Relaxed structures from a DFT study of the coincidence interface of Al-terminated θ-CuAl2(001) with two sheets of graphene

They can include metastable forms and reference structures, such as a clean host or a free molecule. Learned potentials proposed many of the starting structures, and made any amorphous part.

A slab (Al52C80Cu26), relaxed in r2SCAN+rVV10 with the first 40 atoms held:
158
Lattice="5.9905 5.9905 0 -11.981 5.9905 0 0 0 26.0812" pbc="T T F"
C 0 0 20.09
C -0.399 1.398 20.09
C -1.797 1.797 20.09
C 1.997 1.997 20.09
C 0.599 2.396 20.09
C -4.593 2.596 20.09
C -5.99 2.995 20.09
C 2.995 2.995 20.09
C -2.197 3.195 20.09
C -3.594 3.594 20.09
C 0.2 3.794 20.09
C -1.198 4.193 20.09
C -6.39 4.393 20.09
C 2.596 4.393 20.09
C -7.788 4.792 20.09
C 1.198 4.792 20.09
C -3.994 4.992 20.09
C 4.992 4.992 20.09
C -5.391 5.391 20.09
C 3.594 5.391 20.09
C -10.583 5.591 20.09
C -1.597 5.591 20.09
C -2.995 5.99 20.09
C -8.187 6.19 20.09
C 0.799 6.19 20.09
C -9.585 6.59 20.09
C -0.599 6.59 20.09
C -5.791 6.789 20.09
C 3.195 6.789 20.09
C -7.189 7.189 20.09
C 1.797 7.189 20.09
C -3.395 7.388 20.09
C -4.792 7.788 20.09
C -0.998 7.987 20.09
C -2.396 8.387 20.09
C -7.588 8.586 20.09
C -5.192 9.185 20.09
C -6.59 9.585 20.09
C -2.796 9.784 20.09
C -4.193 10.184 20.09
Cu 1.904 2.548 3.941
Cu -4.191 2.559 3.93
Cu -1.132 5.476 3.892
Cu 4.853 5.511 3.946
Cu -7.12 5.507 4.017
Cu -4.138 8.611 3.976
Al -2.164 1.534 5.033
Al -0.138 3.5 5.01
Al -3.158 4.553 4.997
Al -11.115 6.541 5.027
Al 0.824 6.528 5.013
Al -2.192 7.448 4.966
Al -6.226 3.473 5.133
Al 2.827 4.572 5.08
Al -5.127 6.572 5.077
Al -8.11 7.515 5.095
Al -6.141 9.514 5.107
Al -9.127 4.595 5.176
Cu -4.162 2.548 6.302
Cu 1.866 2.541 6.328
Cu -1.147 5.517 6.301
Cu 4.862 5.533 6.335
Cu -7.091 5.541 6.423
Cu -4.097 8.539 6.366
Al -2.1 3.471 7.409
Al 0.897 4.584 7.444
Al 2.797 6.482 7.445
Al -0.182 1.591 7.456
Al -5.09 4.583 7.548
Al -9.144 6.502 7.518
Al -3.174 6.481 7.48
Al -0.201 7.567 7.466
Al -8.073 9.489 7.485
Al -5.056 10.594 7.478
Al -6.149 7.569 7.558
Al -2.068 9.517 7.589
Cu -4.166 2.503 8.693
Cu 1.834 2.561 8.706
Cu -1.121 5.531 8.696
Cu 4.853 5.552 8.722
Cu -4.126 8.512 8.75
Cu -7.098 5.585 8.866
Al -3.138 4.491 9.716
Al -2.15 1.563 9.801
Al -2.06 7.604 9.838
Al -6.165 9.522 9.797
Al -0.217 3.487 9.863
Al -6.148 3.555 9.924
Al 2.769 4.601 9.859
Al -11.081 6.51 9.878
Al 0.842 6.518 9.903
Al -8.125 7.617 9.891
Al -9.157 4.626 9.965
Al -5.006 6.462 10.074
Cu 1.793 2.58 11.089
Cu -1.208 5.521 11.112
Cu 4.822 5.538 11.137
Cu -4.112 8.587 11.13
Cu -4.211 2.54 11.202
Cu -7.08 5.625 11.393
Al -1.942 3.076 12.079
Cu -3.564 4.887 12.064
Al 2.738 6.423 12.111
Al -6.5 8.065 12.055
Al -5.174 10.603 12.242
Al -9.212 6.578 12.256
Al 0.035 1.263 12.442
Al 0.849 4.496 12.411
Al 3.599 3.838 12.458
Al 0.127 7.123 12.619
Al -2.656 7.167 12.564
Al -2.477 9.911 12.634
Al -5.758 3.774 12.718
Al -5.15 6.235 13.268
Al -1.465 5.198 13.701
Al 1.94 2.463 13.883
Al -4.493 8.683 13.852
Cu -0.422 3.045 14.016
C -0.29 1.407 16.71
C -3.093 2.207 16.707
C -4.485 2.611 16.716
C -0.694 2.807 16.699
C -2.092 3.21 16.715
C -4.888 4.003 16.725
C -6.281 4.407 16.73
C -2.494 4.603 16.748
C -3.886 5.006 16.744
C -9.08 5.201 16.731
C -10.475 5.604 16.729
C -6.685 5.799 16.738
C 2.302 5.803 16.731
C -8.077 6.203 16.737
C 0.909 6.207 16.747
C 4.696 6.399 16.708
C 3.303 6.804 16.709
C -10.879 6.995 16.734
C -8.478 7.596 16.747
C 0.503 7.599 16.73
C -9.874 8 16.743
C -0.89 8.002 16.744
C -7.479 8.6 16.749
C -3.686 8.795 16.748
C -5.085 9.2 16.738
C -1.293 9.395 16.735
C -2.684 9.8 16.741
C -7.882 9.995 16.738
C -5.488 10.595 16.727
C -6.88 10.997 16.721
C 1.704 3.409 16.762
C 0.311 3.814 16.752
C 2.707 4.41 16.75
C -0.093 5.205 16.769
C -1.488 5.607 16.765
C -4.288 6.399 16.759
C -5.683 6.802 16.753
C -1.892 7.001 16.765
C -3.284 7.401 16.767
C -6.088 8.195 16.753

A slab (Al54C80Cu27), relaxed in r2SCAN+rVV10 with the first 40 atoms held:
161
Lattice="5.9905 5.9905 0 -11.981 5.9905 0 0 0 26.0812" pbc="T T F"
C 0 0 20.09
C 0.998 0.998 20.09
C -1.797 1.797 20.09
C -3.195 2.197 20.09
C 0.599 2.396 20.09
C -0.799 2.796 20.09
C -5.99 2.995 20.09
C 2.995 2.995 20.09
C 1.597 3.395 20.09
C -3.594 3.594 20.09
C -4.992 3.994 20.09
C 3.994 3.994 20.09
C -1.198 4.193 20.09
C -2.596 4.593 20.09
C -7.788 4.792 20.09
C 1.198 4.792 20.09
C -9.185 5.192 20.09
C -0.2 5.192 20.09
C -5.391 5.391 20.09
C 3.594 5.391 20.09
C -6.789 5.791 20.09
C 2.197 5.791 20.09
C -2.995 5.99 20.09
C -4.393 6.39 20.09
C 4.593 6.39 20.09
C -9.585 6.59 20.09
C -0.599 6.59 20.09
C -1.997 6.989 20.09
C -7.189 7.189 20.09
C 1.797 7.189 20.09
C -8.586 7.588 20.09
C 0.399 7.588 20.09
C -4.792 7.788 20.09
C -6.19 8.187 20.09
C -2.396 8.387 20.09
C -3.794 8.786 20.09
C -1.398 9.385 20.09
C -6.59 9.585 20.09
C -4.193 10.184 20.09
C -5.591 10.583 20.09
Cu -2.788 8.078 3.236
Cu -5.806 11.053 3.248
Cu -2.868 2.129 3.347
Cu -5.826 5.044 3.292
Cu -8.836 8.052 3.317
Cu 0.16 5.006 3.366
Al -0.9 1.021 4.339
Al -3.862 6.102 4.348
Al -4.798 9.064 4.337
Al -7.823 4.078 4.387
Al -9.812 6.057 4.397
Al -0.842 7.018 4.391
Al -6.812 7.064 4.394
Al -7.818 10.052 4.357
Al 1.136 3.017 4.484
Al -4.866 3.053 4.465
Al -1.886 4.133 4.528
Al 2.177 6.05 4.457
Cu -2.82 8.046 5.635
Cu -5.84 11.057 5.644
Cu -2.822 2.073 5.725
Cu -5.82 5.054 5.701
Cu -8.82 8.066 5.71
Cu 0.184 5.051 5.757
Al -3.733 10.151 6.704
Al 1.115 1.124 6.833
Al -7.844 6.014 6.835
Al -1.873 6.004 6.832
Al 4.112 6.02 6.841
Al -4.865 7.071 6.785
Al -6.793 9.004 6.797
Al -0.766 8.993 6.814
Al -0.782 3.021 6.918
Al -3.773 4.103 6.875
Al 2.212 4.107 6.917
Al 1.121 7.086 6.889
Cu -2.805 8.038 8.013
Cu -5.848 11.069 8.039
Cu -2.822 2.039 8.128
Cu -5.801 5.042 8.127
Cu -8.798 8.054 8.111
Cu 0.142 5.066 8.177
Al -4.892 8.962 8.831
Al -4.899 2.943 9.168
Al -7.835 4.077 9.165
Al 2.198 5.958 9.229
Al -9.797 6.088 9.171
Al -6.841 7.007 9.212
Al -0.756 1.119 9.263
Al 1.151 3.045 9.268
Al -1.806 4.046 9.308
Al -3.777 5.98 9.277
Al -0.874 7.073 9.258
Al -7.832 10.034 9.312
Cu -2.987 8.068 10.438
Cu -5.853 11.054 10.449
Cu -2.787 1.9 10.545
Cu -5.831 4.954 10.585
Cu -8.821 8.063 10.597
Cu 0.187 5.079 10.729
Al -5.747 8.484 11.141
Al -3.643 10.316 11.102
Al -3.575 4.046 11.406
Al 0.726 7.456 11.5
Al -1.959 6.161 11.661
Cu 2.496 5.733 11.775
Al -7.624 6.283 11.789
Al -1.033 3.176 11.941
Al -1.325 9.306 11.946
Al 1.587 3.458 12.014
Al -10.484 6.742 12.046
Al 4.822 6.372 12.174
Al -7.822 9.719 12.409
Al -4.726 6.124 12.496
Cu -5.488 10.406 12.863
Al -3.662 8.397 13.047
Al -3.079 1.915 13.176
Cu -6.228 7.885 13.391
Al -5.167 3.481 13.468
Al -9.18 4.943 13.679
Al -6.739 5.472 14.221
C -0.438 1.33 16.714
C -3.235 2.122 16.73
C -4.629 2.525 16.747
C -0.841 2.723 16.706
C -2.233 3.126 16.718
C 1.554 3.324 16.7
C 0.161 3.727 16.696
C 2.557 4.326 16.697
C -2.637 4.52 16.72
C -4.029 4.923 16.745
C -0.242 5.119 16.697
C -1.635 5.523 16.709
C -6.834 5.721 16.741
C 2.154 5.718 16.701
C 0.761 6.121 16.703
C -4.431 6.319 16.745
C 4.551 6.317 16.712
C -5.822 6.728 16.744
C 3.158 6.72 16.713
C -11.027 6.92 16.733
C -2.039 6.915 16.728
C -3.431 7.321 16.74
C -8.633 7.52 16.745
C 0.357 7.513 16.729
C -10.026 7.922 16.724
C -1.036 7.917 16.743
C -6.231 8.121 16.734
C -7.627 8.522 16.721
C -5.23 9.121 16.745
C -8.03 9.913 16.706
C -5.636 10.513 16.74
C -7.027 10.915 16.714
C -5.03 3.918 16.766
C -6.427 4.316 16.773
C -9.233 5.123 16.79
C -10.625 5.527 16.76
C -8.235 6.13 16.783
C -3.836 8.715 16.757
C -1.442 9.308 16.776
C -2.835 9.716 16.781

A slab (Al56C80Cu28), relaxed in r2SCAN+rVV10 with the first 40 atoms held:
164
Lattice="5.9905 5.9905 0 -11.981 5.9905 0 0 0 26.0812" pbc="T T F"
C 0 0 20.09
C 0.998 0.998 20.09
C -1.797 1.797 20.09
C -3.195 2.197 20.09
C 0.599 2.396 20.09
C -0.799 2.796 20.09
C -5.99 2.995 20.09
C 2.995 2.995 20.09
C 1.597 3.395 20.09
C -3.594 3.594 20.09
C -4.992 3.994 20.09
C 3.994 3.994 20.09
C -1.198 4.193 20.09
C -2.596 4.593 20.09
C -7.788 4.792 20.09
C 1.198 4.792 20.09
C -9.185 5.192 20.09
C -0.2 5.192 20.09
C -5.391 5.391 20.09
C 3.594 5.391 20.09
C -6.789 5.791 20.09
C 2.197 5.791 20.09
C -2.995 5.99 20.09
C -4.393 6.39 20.09
C 4.593 6.39 20.09
C -9.585 6.59 20.09
C -0.599 6.59 20.09
C -1.997 6.989 20.09
C -7.189 7.189 20.09
C 1.797 7.189 20.09
C -8.586 7.588 20.09
C 0.399 7.588 20.09
C -4.792 7.788 20.09
C -6.19 8.187 20.09
C -2.396 8.387 20.09
C -3.794 8.786 20.09
C -1.398 9.385 20.09
C -6.59 9.585 20.09
C -4.193 10.184 20.09
C -5.591 10.583 20.09
Cu -3.901 2.878 2.897
Cu 2.076 2.929 2.91
Cu -6.846 5.957 2.902
Cu -0.865 5.957 2.924
Cu 5.107 5.952 2.9
Cu -3.844 8.903 2.915
Al -1.886 1.937 4.032
Al -5.864 3.949 4.027
Al 0.089 3.93 4.031
Al -8.856 4.948 3.989
Al -2.835 4.865 3.977
Al 3.136 4.908 3.995
Al -10.873 6.924 4.031
Al -4.823 6.889 4.026
Al -7.879 7.943 4.001
Al -5.864 9.934 3.984
Al 1.143 6.877 4.064
Al -1.822 7.961 4.088
Cu -3.891 2.924 5.295
Cu 2.105 2.939 5.303
Cu -6.871 5.949 5.284
Cu -0.891 5.922 5.324
Cu 5.101 5.933 5.3
Cu -3.878 8.928 5.288
Al -1.838 3.864 6.45
Al -4.828 4.986 6.434
Al -5.93 7.99 6.427
Al -1.842 9.899 6.437
Al -4.845 10.972 6.443
Al 0.074 1.977 6.471
Al 1.144 4.968 6.477
Al -8.905 6.903 6.453
Al -2.935 6.885 6.45
Al 3.053 6.876 6.457
Al 0.05 7.967 6.467
Al -7.845 9.892 6.454
Cu -3.897 2.927 7.685
Cu 2.125 2.943 7.706
Cu -6.867 5.938 7.684
Cu -0.896 5.918 7.724
Cu 5.092 5.922 7.693
Cu -3.882 8.948 7.682
Al -5.964 3.861 8.812
Al -8.94 5.03 8.771
Al -2.946 4.985 8.767
Al 1.161 6.843 8.819
Al -10.826 6.885 8.815
Al -4.878 6.982 8.796
Al -1.862 1.971 8.851
Al 0.081 3.876 8.882
Al 3.09 4.934 8.901
Al -7.828 7.936 8.915
Al -1.919 7.911 8.889
Al -5.921 9.886 8.873
Cu 2.157 2.888 10.107
Cu -3.938 2.971 10.109
Cu -6.873 5.94 10.128
Cu 5.134 5.885 10.089
Cu -3.936 9.031 10.123
Cu -0.974 5.866 10.168
Al -4.562 5.307 10.896
Al -1.812 9.851 10.98
Al 2.987 6.87 11.122
Al 0.039 7.875 11.082
Al 0.113 1.928 11.168
Al -1.874 3.74 11.22
Al 1.06 4.94 11.276
Al -5.786 7.89 11.384
Al -7.784 9.865 11.399
Al -2.856 7.302 11.476
Al -5.054 10.683 11.629
Al -8.504 7.171 11.691
Cu 4.983 6.052 12.528
Cu 2.072 3.056 12.558
Al -4.375 3.459 12.714
Al -6.419 5.576 12.786
Al -1.195 5.828 12.838
Cu -8.808 4.99 12.938
Cu -10.603 6.719 12.976
Al -1.18 8.807 13.35
Al 2.844 5.217 13.418
Al -0.155 3.304 13.481
Al -2.334 1.897 13.598
Al 0.999 7.056 13.607
C -0.276 0.902 16.718
C -3.077 1.697 16.743
C -0.68 2.294 16.742
C -2.073 2.701 16.741
C 1.717 2.893 16.712
C 0.324 3.297 16.728
C -4.875 3.496 16.711
C -6.268 3.9 16.699
C 2.72 3.896 16.713
C -2.478 4.094 16.719
C -3.872 4.498 16.699
C -9.069 4.693 16.669
C -0.082 4.692 16.73
C -1.476 5.097 16.716
C -6.672 5.292 16.677
C 2.315 5.289 16.738
C -8.065 5.696 16.668
C 0.921 5.693 16.738
C -4.276 5.891 16.678
C 4.712 5.889 16.721
C -5.669 6.295 16.668
C 3.319 6.292 16.743
C -10.865 6.489 16.685
C -1.881 6.49 16.706
C -3.274 6.894 16.682
C -8.468 7.088 16.67
C 0.515 7.088 16.729
C -9.861 7.492 16.685
C -0.88 7.493 16.721
C -6.073 7.688 16.663
C -7.465 8.091 16.669
C 1.519 8.094 16.731
C -3.678 8.287 16.674
C -5.07 8.691 16.664
C -1.282 8.886 16.704
C -2.676 9.291 16.683
C -7.868 9.483 16.688
C -5.473 10.084 16.672
C -6.866 10.487 16.691
C -4.471 11.087 16.669

A slab (Al48C80Cu24), relaxed in r2SCAN+rVV10 with the first 40 atoms held:
152
Lattice="5.9905 5.9905 0 -11.981 5.9905 0 0 0 26.0812" pbc="T T F"
C -0.367 1.366 20.09
C -1.765 1.765 20.09
C 0.631 2.364 20.09
C -4.561 2.564 20.09
C -2.164 3.163 20.09
C -3.562 3.562 20.09
C 0.232 3.762 20.09
C -1.166 4.161 20.09
C -6.358 4.361 20.09
C 2.628 4.361 20.09
C -7.756 4.76 20.09
C 1.23 4.76 20.09
C -3.962 4.96 20.09
C -5.359 5.359 20.09
C 3.626 5.359 20.09
C -10.551 5.559 20.09
C -1.565 5.559 20.09
C -2.963 5.958 20.09
C -8.155 6.158 20.09
C 0.831 6.158 20.09
C -9.553 6.557 20.09
C -0.567 6.557 20.09
C -5.759 6.757 20.09
C 3.227 6.757 20.09
C -7.157 7.157 20.09
C 1.829 7.157 20.09
C -3.363 7.356 20.09
C -4.76 7.756 20.09
C -9.952 7.955 20.09
C -0.966 7.955 20.09
C -2.364 8.355 20.09
C -7.556 8.554 20.09
C -8.954 8.954 20.09
C 0.032 8.954 20.09
C -5.16 9.153 20.09
C -6.557 9.553 20.09
C -2.763 9.752 20.09
C -4.161 10.152 20.09
C -6.957 10.95 20.09
C -5.958 11.949 20.09
Cu -5.024 2.802 5.048
Cu -8.026 5.803 5.038
Cu -2.028 5.799 5.045
Cu -5.027 8.8 5.04
Cu 0.964 2.808 5.064
Cu 3.957 5.803 5.061
Al -7.031 7.806 6.146
Al -3.023 9.788 6.15
Al -1.039 1.816 6.179
Al -3.022 3.795 6.157
Al 2.967 3.798 6.18
Al -6.014 4.813 6.16
Al -0.022 4.814 6.18
Al -10.032 6.789 6.174
Al -4.039 6.787 6.159
Al 1.951 6.786 6.18
Al -1.037 7.803 6.159
Al -6.016 10.807 6.172
Cu -5.024 2.805 7.436
Cu -8.023 5.803 7.424
Cu -2.031 5.798 7.432
Cu -5.029 8.797 7.427
Cu 0.963 2.807 7.453
Cu 3.959 5.803 7.45
Al 0.002 0.772 8.612
Al -2.988 1.85 8.592
Al -7.064 3.761 8.57
Al -1.073 3.76 8.591
Al -4.067 4.842 8.589
Al 1.924 4.842 8.613
Al -5.985 6.758 8.577
Al 0.008 6.756 8.59
Al -8.981 7.843 8.584
Al -2.989 7.841 8.569
Al -7.066 9.754 8.584
Al -4.072 10.838 8.579
Cu -5.028 2.806 9.832
Cu -8.022 5.801 9.817
Cu -2.032 5.802 9.827
Cu -5.026 8.797 9.819
Cu 0.965 2.806 9.855
Cu 3.959 5.802 9.852
Al -1.076 1.852 11.011
Al -2.98 3.756 10.982
Al 3.005 3.762 11.009
Al -5.98 4.856 10.972
Al 0.008 4.854 10.994
Al -10.062 6.747 10.988
Al -4.078 6.748 10.969
Al 1.916 6.753 10.997
Al -7.075 7.849 10.965
Al -1.082 7.846 10.975
Al -2.98 9.746 10.962
Al -5.977 10.841 10.986
Cu -5.03 2.812 12.277
Cu 0.966 2.803 12.311
Cu -8.019 5.799 12.261
Cu -2.039 5.804 12.275
Cu 3.961 5.802 12.313
Cu -5.025 8.792 12.258
Al 0.089 0.687 13.246
Al -7.108 3.73 13.236
Al -4.122 4.895 13.237
Al -5.965 6.74 13.244
Al -2.956 7.88 13.234
Al -2.956 1.9 13.264
Al -1.118 3.74 13.266
Al 1.853 4.911 13.254
Al 0.013 6.75 13.266
Al -8.924 7.865 13.254
Al -7.087 9.707 13.258
Al -4.062 10.825 13.265
C -1.811 1.711 16.742
C -3.205 2.115 16.732
C 0.585 2.31 16.744
C -0.808 2.713 16.741
C 1.587 3.313 16.743
C -3.609 3.509 16.737
C -5.003 3.913 16.744
C -1.213 4.107 16.733
C -2.607 4.512 16.736
C -7.801 4.707 16.739
C 1.183 4.706 16.74
C -9.195 5.111 16.729
C -0.21 5.11 16.736
C 3.58 5.306 16.743
C -6.799 5.709 16.743
C 2.187 5.709 16.738
C -3.01 5.905 16.745
C 4.582 6.308 16.743
C -9.6 6.504 16.735
C -0.614 6.503 16.731
C -10.993 6.908 16.742
C -2.008 6.908 16.741
C -7.202 7.103 16.735
C 1.783 7.103 16.734
C -8.597 7.507 16.733
C 0.389 7.507 16.73
C -4.806 7.701 16.744
C -6.2 8.105 16.734
C -2.411 8.301 16.746
C -3.804 8.704 16.739
C -9.001 8.901 16.743
C -0.015 8.901 16.74
C -1.408 9.304 16.743
C -6.604 9.499 16.734
C -7.999 9.903 16.741
C -4.208 10.098 16.73
C -5.602 10.502 16.736
C -6.005 11.895 16.743
C -5.406 5.306 16.754
C -4.403 6.308 16.753

A slab (Al48C80Cu24), relaxed in r2SCAN+rVV10 with the first 40 atoms held:
152
Lattice="5.9905 5.9905 0 -11.981 5.9905 0 0 0 26.0812" pbc="T T F"
C 0 0 20.09
C -0.399 1.398 20.09
C -1.797 1.797 20.09
C 1.997 1.997 20.09
C 0.599 2.396 20.09
C -4.593 2.596 20.09
C -5.99 2.995 20.09
C 2.995 2.995 20.09
C -2.197 3.195 20.09
C -3.594 3.594 20.09
C 0.2 3.794 20.09
C -1.198 4.193 20.09
C -6.39 4.393 20.09
C 2.596 4.393 20.09
C -7.788 4.792 20.09
C 1.198 4.792 20.09
C -3.994 4.992 20.09
C 4.992 4.992 20.09
C -5.391 5.391 20.09
C 3.594 5.391 20.09
C -10.583 5.591 20.09
C -1.597 5.591 20.09
C -2.995 5.99 20.09
C -8.187 6.19 20.09
C 0.799 6.19 20.09
C -9.585 6.59 20.09
C -0.599 6.59 20.09
C -5.791 6.789 20.09
C 3.195 6.789 20.09
C -7.189 7.189 20.09
C 1.797 7.189 20.09
C -3.395 7.388 20.09
C -4.792 7.788 20.09
C -0.998 7.987 20.09
C -2.396 8.387 20.09
C -7.588 8.586 20.09
C -5.192 9.185 20.09
C -6.59 9.585 20.09
C -2.796 9.784 20.09
C -4.193 10.184 20.09
Cu -0.319 1.047 5.043
Cu 2.668 4.043 5.042
Cu -6.306 7.029 5.048
Cu -3.315 10.029 5.043
Cu -3.323 4.046 5.063
Cu -0.317 7.033 5.065
Al 1.686 2.033 6.158
Al -1.315 3.052 6.174
Al -5.33 5.02 6.185
Al 0.66 5.023 6.182
Al -8.31 6.04 6.157
Al -2.323 6.045 6.182
Al 3.666 6.045 6.152
Al -4.305 8.024 6.156
Al 1.684 8.027 6.183
Al -7.3 9.04 6.161
Al -1.311 9.038 6.177
Al -5.326 11.014 6.163
Cu -0.323 1.045 7.429
Cu 2.673 4.042 7.428
Cu -6.308 7.034 7.437
Cu -3.315 10.027 7.432
Cu -3.318 4.041 7.452
Cu -0.321 7.035 7.455
Al -2.361 2.001 8.587
Al -5.352 3.08 8.615
Al 0.633 3.086 8.583
Al -7.267 4.995 8.59
Al -1.283 5 8.615
Al 4.712 4.996 8.581
Al -10.263 6.079 8.57
Al -4.273 6.079 8.594
Al 1.716 6.081 8.588
Al -8.348 7.989 8.572
Al -2.358 7.988 8.592
Al -5.351 9.07 8.589
Cu -0.32 1.044 9.822
Cu 2.676 4.037 9.821
Cu -6.312 7.034 9.834
Cu -3.315 10.03 9.827
Cu -3.317 4.04 9.854
Cu -0.32 7.034 9.857
Al 1.727 1.991 10.964
Al -1.271 3.087 10.988
Al -5.359 4.99 10.999
Al 0.635 4.983 10.99
Al -8.356 6.083 10.976
Al -2.36 6.081 11.014
Al 3.622 6.087 10.968
Al -4.263 7.984 10.982
Al 1.721 7.991 11.011
Al -7.264 9.083 10.974
Al -1.276 9.082 10.995
Al -5.362 10.975 10.97
Cu -0.319 1.037 12.261
Cu -3.314 4.04 12.315
Cu 2.679 4.036 12.264
Cu -6.314 7.039 12.28
Cu -0.317 7.029 12.314
Cu -3.324 10.032 12.275
Al -1.193 4.911 13.244
Al 4.734 4.973 13.245
Al -10.231 6.116 13.234
Al -8.393 7.957 13.238
Al -5.403 9.12 13.237
Al -2.378 1.957 13.26
Al -5.422 3.149 13.256
Al 0.647 3.067 13.268
Al -7.263 4.987 13.268
Al -4.236 6.132 13.263
Al 1.778 6.104 13.252
Al -2.397 7.972 13.271
C -1.747 1.71 16.733
C -3.142 2.114 16.741
C 0.649 2.309 16.729
C -0.745 2.713 16.737
C 1.652 3.312 16.727
C -3.544 3.507 16.742
C -4.937 3.911 16.734
C -1.148 4.106 16.745
C -2.542 4.509 16.743
C -7.738 4.705 16.728
C 1.248 4.706 16.736
C -9.132 5.109 16.738
C -0.146 5.109 16.744
C -5.341 5.304 16.73
C 3.645 5.304 16.732
C -6.735 5.708 16.726
C 2.25 5.708 16.734
C -2.944 5.902 16.74
C -4.338 6.307 16.729
C 4.647 6.306 16.732
C -9.535 6.501 16.743
C -0.549 6.502 16.744
C -10.928 6.905 16.737
C -1.942 6.904 16.738
C -7.138 7.102 16.736
C 1.846 7.102 16.743
C -8.532 7.505 16.739
C 0.453 7.504 16.742
C -4.742 7.701 16.734
C -6.136 8.104 16.74
C -2.346 8.299 16.73
C -3.741 8.703 16.734
C -8.935 8.898 16.735
C 0.05 8.898 16.736
C -1.343 9.302 16.732
C -6.539 9.497 16.75
C -7.932 9.901 16.74
C -4.144 10.097 16.742
C -5.537 10.5 16.749
C -5.94 11.893 16.741

A periodic cell (Al60C80Cu30), relaxed in r2SCAN+rVV10 with the first 58 atoms held:
170
Lattice="5.9905 5.9905 0 -11.981 5.9905 0 -0.4196 -0.4196 19.7198" pbc="T T T"
Cu -0.678 1.095 1.042
Cu 2.315 4.092 1.042
Cu -3.542 4.209 1.03
Cu -6.552 7.219 1.03
Cu -0.553 7.207 1.029
Cu -3.554 10.207 1.029
Al -2.666 2.121 2.288
Al -5.614 3.245 2.281
Al 0.31 3.175 2.292
Al -7.516 5.147 2.281
Al -1.522 5.146 2.285
Al 4.395 5.08 2.292
Al -10.563 6.211 2.284
Al -4.513 6.248 2.281
Al 1.441 6.188 2.284
Al -8.64 8.094 2.288
Al -2.611 8.15 2.276
Al -5.614 9.238 2.285
C -0.66 2.914 18.437
C -5.859 3.106 18.444
C -7.25 3.51 18.435
C -1.061 4.307 18.435
C -7.655 4.902 18.444
C -5.254 5.507 18.447
C 2.335 5.91 18.443
C -2.864 6.102 18.45
C -4.254 6.506 18.436
C -9.45 6.704 18.438
C -10.842 7.105 18.443
C 1.934 7.302 18.438
C -4.659 7.897 18.45
C -6.454 9.7 18.435
C -7.846 10.1 18.437
C -1.261 0.516 18.514
C -1.664 1.918 18.462
C -3.055 2.309 18.453
C 0.729 2.502 18.458
C 1.737 3.51 18.514
C -3.456 3.708 18.502
C -4.858 4.113 18.481
C -2.451 4.716 18.453
C 1.332 4.911 18.47
C -9.041 5.315 18.456
C -0.06 5.302 18.457
C 3.722 5.499 18.458
C -6.648 5.902 18.481
C -11.84 6.102 18.47
C -0.46 6.701 18.516
C -1.862 7.109 18.499
C -7.053 7.305 18.502
C -8.452 7.706 18.453
C 0.545 7.71 18.456
C -6.044 8.309 18.453
C -2.257 8.504 18.459
C -3.652 8.898 18.499
C -8.843 9.097 18.462
C -4.059 10.301 18.516
C -5.459 10.701 18.457
Cu -0.621 1.15 3.417
Cu 2.371 4.149 3.418
Cu -3.578 4.185 3.401
Cu -6.575 7.183 3.401
Cu -0.586 7.182 3.405
Cu -3.578 10.175 3.407
Al -4.535 2.133 4.611
Al 1.432 2.111 4.625
Al -1.548 3.212 4.613
Al -5.628 5.135 4.601
Al 0.344 5.12 4.622
Al -8.625 6.225 4.614
Al -2.633 6.227 4.612
Al 3.333 6.202 4.625
Al -4.534 8.126 4.614
Al -7.546 9.21 4.614
Al -1.535 9.224 4.62
Al -5.641 11.106 4.623
Cu -0.607 1.168 5.821
Cu -3.588 4.176 5.804
Cu 2.389 4.161 5.821
Cu -6.583 7.173 5.807
Cu -0.591 7.171 5.808
Cu -3.589 10.169 5.81
Al -2.627 2.141 7.002
Al -5.619 3.209 6.99
Al 0.366 3.195 7.011
Al -7.552 5.144 6.992
Al -1.557 5.138 6.989
Al 4.419 5.134 7.01
Al -10.554 6.2 7.006
Al -4.557 6.203 6.991
Al 1.431 6.195 7.004
Al -8.617 8.131 7.004
Al -2.622 8.137 6.993
Al -5.619 9.2 6.994
Cu -0.6 1.171 8.223
Cu -3.59 4.172 8.199
Cu 2.394 4.168 8.223
Cu -6.586 7.168 8.204
Cu -0.597 7.168 8.203
Cu -3.59 10.162 8.207
Al -4.537 2.118 9.369
Al 1.444 2.122 9.4
Al -1.549 3.22 9.383
Al -5.636 5.12 9.366
Al 0.35 5.123 9.386
Al -8.637 6.224 9.376
Al -2.645 6.22 9.367
Al 3.346 6.214 9.398
Al -4.539 8.111 9.371
Al -7.538 9.209 9.385
Al -1.542 9.214 9.374
Al -5.634 11.109 9.388
Cu -0.599 1.176 10.689
Cu -3.594 4.17 10.65
Cu 2.397 4.169 10.69
Cu -6.585 7.164 10.657
Cu -0.599 7.169 10.656
Cu -3.585 10.159 10.662
Al -2.683 2.105 11.633
Al -5.656 3.244 11.619
Al 0.292 3.28 11.625
Al -7.498 5.088 11.614
Al -1.548 5.12 11.638
Al 4.496 5.065 11.626
Al -10.5 6.232 11.64
Al -4.519 6.233 11.618
Al 1.465 6.248 11.638
Al -8.655 8.076 11.634
Al -2.676 8.08 11.612
Al -5.641 9.219 11.636
C -1.179 0.541 15.131
C -2.573 0.944 15.127
C -0.177 1.544 15.128
C -2.976 2.338 15.118
C -4.371 2.742 15.119
C -0.58 2.937 15.123
C -1.974 3.34 15.117
C -7.17 3.537 15.136
C 1.816 3.537 15.13
C -8.563 3.939 15.128
C 0.422 3.94 15.125
C -4.774 4.136 15.129
C -6.168 4.539 15.139
C 2.819 4.539 15.128
C -2.378 4.734 15.114
C -3.772 5.138 15.124
C -8.966 5.333 15.117
C 0.019 5.333 15.121
C -10.361 5.737 15.116
C -1.375 5.737 15.115
C -6.57 5.932 15.129
C 2.416 5.932 15.124
C -7.964 6.335 15.118
C 1.021 6.336 15.116
C -4.175 6.532 15.128
C -5.568 6.934 15.123
C -10.765 7.132 15.124
C -1.779 7.132 15.128
C -3.172 7.534 15.133
C -8.368 7.73 15.118
C 0.617 7.731 15.118
C -9.763 8.134 15.128
C -0.776 8.134 15.129
C -5.972 8.328 15.113
C -7.366 8.732 15.118
C -3.575 8.928 15.127
C -4.969 9.332 15.114
C -7.769 10.126 15.125
C -5.373 10.726 15.121
C -6.766 11.129 15.127
